Relaxed point defects in Eu2HoTaO6 (P21/c)

Each is one defect in a periodic cell, named by the atoms that it adds and removes. Nearby atoms may have rearranged, and its site needn't be the most stable one. Unless it was free, the lattice is the bulk crystal's, which may come from another functional.

One Ta vacancy (Eu16Ho8O48Ta7, net moment 0.2 μB), relaxed in r2SCAN:
79
Lattice="-11.4957 0 -0.0121 -5.7223 5.8708 8.1769 5.7223 5.8708 -8.1769" pbc="T T T"
O -5.961 6.044 -6.243
O -0.664 6.016 -5.978
Eu -3.532 5.605 -5.786
Eu 3.399 5.819 -5.562
O -4.61 3.913 -4.498
O 1.49 7.04 -4.504
O 0.948 4.159 -4.412
O -4.102 7.265 -4.318
Ta -0.052 5.854 -4.135
O -7.184 7.514 -3.935
O -7.647 4.673 -3.583
O -1.673 4.747 -3.647
O -1.086 7.506 -3.603
Eu -5.779 3.685 -2.47
Eu -5.583 8.15 -2.455
O 0.524 5.716 -2.154
Eu -8.553 6.168 -2.063
Eu -0.068 3.273 -1.986
Eu -2.802 6.144 -2.024
O -9.201 2.684 -1.894
O -3.424 2.797 -1.91
O -5.102 5.899 -1.891
O -9.21 8.632 -1.922
O -3.261 8.631 -1.867
Eu -0.109 9.007 -1.926
O -7.027 7.665 -0.457
O -1.723 10.431 -0.469
O -6.968 1.84 -0.366
O -1.289 1.789 -0.435
O -7.559 4.621 -0.435
O -1.773 4.58 -0.396
O -7.606 10.486 -0.395
O -1.274 7.652 -0.241
Ta -8.57 2.914 -0.003
Ta -2.899 2.907 0.009
Ho -11.464 5.853 0.009
Ta -8.582 8.856 -0.011
Ho -5.766 11.668 0.041
Ho -5.765 5.848 0.13
Ta -2.878 8.886 0.075
O -10.267 9.866 0.345
O -9.624 1.292 0.427
O -3.975 1.303 0.417
O -10.219 4.033 0.416
O -9.693 7.151 0.397
O -4.474 9.934 0.41
O -4.425 4.106 0.469
O -3.971 7.246 0.555
Eu -5.652 2.578 1.944
O -2.319 3.094 1.913
O -8.002 3.206 1.914
O -8.065 8.928 1.905
Eu -8.771 5.612 2.01
Eu -2.831 5.598 2.024
Eu -11.433 8.546 2.049
Eu -5.663 8.567 2.035
O -2.279 9.13 1.976
Eu -11.408 2.503 2.2
O -11.911 6.08 2.175
O -6.445 6.174 2.251
O -4.763 4.243 3.463
O -4.147 6.976 3.594
O -10.41 4.206 3.706
O -9.776 6.87 3.82
Ho -8.487 2.997 4.082
Ho -2.972 3.044 4.123
Ta -11.467 5.837 4.149
Ta -5.718 5.866 4.102
Ho -8.537 8.724 4.097
Ho -2.912 8.771 4.111
O -13.197 4.859 4.325
O -12.533 7.55 4.46
O -7.293 4.796 4.641
O -6.72 7.506 4.672
O -4.961 5.572 5.924
O -11.041 5.682 6.039
Eu -8.628 6.134 6.19
Eu -14.14 6.169 6.155
Ho -5.67 5.897 8.049

One O vacancy (Eu16Ho8O47Ta8), relaxed in r2SCAN:
79
Lattice="-11.4957 0 -0.0121 -5.7223 5.8708 8.1769 5.7223 5.8708 -8.1769" pbc="T T T"
Eu -2.998 5.604 -6.161
Eu 2.77 5.579 -6.136
O -0.566 6.037 -6.024
O 1.083 4.249 -4.522
O -4.655 4.251 -4.518
O -4.176 7.025 -4.503
O 1.573 7.024 -4.487
Ta -5.758 5.875 -4.136
Ta -0.025 5.876 -4.103
O -7.369 4.751 -3.793
O -6.849 7.499 -3.761
O -1.611 4.723 -3.715
O -1.122 7.504 -3.685
O -5.231 5.693 -2.17
O 0.516 5.715 -2.179
Eu -5.818 3.214 -2.061
Eu -8.561 6.139 -2.084
Eu -2.823 6.143 -2.059
Eu -5.835 9.088 -2.075
Eu -0.071 9.082 -2.051
Eu -0.087 3.213 -2.044
O -9.139 8.634 -1.957
O -9.156 2.79 -1.948
O -3.399 2.771 -1.934
O -3.417 8.65 -1.944
O -7.029 1.797 -0.398
O -1.278 1.785 -0.361
O -7.525 4.569 -0.445
O -1.773 4.566 -0.435
O -7.026 7.661 -0.41
O -1.288 7.663 -0.401
O -7.52 10.436 -0.443
O -1.774 10.439 -0.407
Ho -5.756 0.006 -0.013
Ho -0.002 0.005 0
Ta -8.626 2.945 -0.022
Ta -2.881 2.941 -0.005
Ho -5.756 5.872 -0.018
Ho -0.007 5.882 -0.01
Ta -8.62 8.805 -0.026
Ta -2.884 8.807 -0.018
O -10.214 9.958 0.327
O -9.728 1.311 0.377
O -3.981 1.313 0.413
O -10.219 4.095 0.357
O -4.475 4.084 0.369
O -9.727 7.185 0.391
O -3.987 7.179 0.395
O -4.476 9.96 0.36
O -8.098 3.106 1.903
O -2.343 3.13 1.91
O -2.372 8.944 1.909
O -8.096 8.972 1.9
Eu -11.428 2.683 2.025
Eu -5.679 2.666 2.03
Eu -8.699 5.608 2.029
Eu -2.944 5.618 2.036
Eu -5.672 8.537 2.024
Eu -11.434 8.578 2.017
O -12.018 6.05 2.146
O -6.274 6.037 2.158
O -4.639 4.247 3.666
O -10.383 4.255 3.656
O -9.895 7.03 3.692
O -4.149 7.023 3.707
Ho -8.614 2.941 4.071
Ho -2.867 2.94 4.065
Ta -11.489 5.885 4.068
Ta -5.745 5.874 4.081
Ho -8.608 8.808 4.071
Ho -2.869 8.81 4.079
O -13.081 4.729 4.447
O -7.334 4.723 4.464
O -12.593 7.509 4.49
O -6.845 7.5 4.502
O -10.958 5.719 5.996
O -5.216 5.711 6.014
Eu -8.536 6.143 6.129
Eu -14.288 6.151 6.114
